Computed properties of NaLi3Be2S4 (Cm)

NaLi3Be2S4 was derived from Na2BeS2 (Ibam; itself a constructed crystal) by replacing 75% of the Na by Li in an ordered pattern.

The geometry is from r2SCAN (500 eV cutoff) under symmetry constraints. Single-point runs followed with the hybrid HSE06. Values from PBEsol follow a separate relaxation.

Computing times, on virtual CPUs of a shared AMD EPYC server
Method | k-points | One run
r2SCAN | 7×7×7 | 77 s on 1 CPU
PBEsol | 7×7×7 | 56 s on 1 CPU
r2SCAN+D3(BJ) | 7×7×7 | 49 s on 1 CPU
HISS | 4×4×4 | 52 s on 1 CPU
HSE06 | 4×4×4 | 51 s on 1 CPU
One run is the wall time to compute the 10-atom cell from scratch, at fixed geometry with those k-points, plus any analysis of its bands, orbitals and charges, which differs between methods.

The formation energy's elemental references include the S8 molecule.

Property | r2SCAN | HSE06 | PBEsol
Band gap (eV) | 4.60 | 5.07 | 3.95
Formation energy (eV/atom) | −1.315 | n/a | −1.170
Volume per atom (Å³) | 15.75 | n/a | 15.43
Mean static permittivity | 24.6 | n/a | 17.4
Bulk modulus (GPa) | n/a | n/a | 45
Harmonic-mean hole mass (m_e) | 0.99 | n/a | 0.94

In r2SCAN the gap is indirect; the valence edge is mainly S p.

At 0 K, r2SCAN finds no imaginary vibration at the zone centre. Its r2SCAN energy of mixing from Na2BeS2 and Li2BeS2 in the Ibam structure is +15 meV/atom.

{"space_group": "Cm (No. 8)", "abc_angstrom": [11.752, 5.328, 5.772], "angles": [90, 119.33, 90], "sites": [["Be", "4b", 0.4993, 0.2497, 0.9995], ["Li", "2a", 0.8627, 0, 0.2136], ["Li", "2a", 0.1378, 0, 0.7903], ["Na", "2a", 0.645, 0, 0.4909], ["Li", "2a", 0.3525, 0, 0.5], ["S", "2a", 0.6174, 0, 0.9295], ["S", "2a", 0.3781, 0, 0.0787], ["S", "2a", 0.9014, 0, 0.6763], ["S", "2a", 0.1065, 0, 0.3216]]}